Relaxed crystal structures

HfMoN2 (Pmmn), relaxed in r2SCAN:
{"group": "Pmmn", "origin": 2, "cell": {"a": 2.991, "b": 5.581, "c": 5.13}, "sites": [["Hf", "2a", 0.25, 0.25, 0.0843], ["Mo", "2b", 0.25, 0.75, 0.4105], ["N", "4e", 0.25, 0.4972, 0.7401]]}
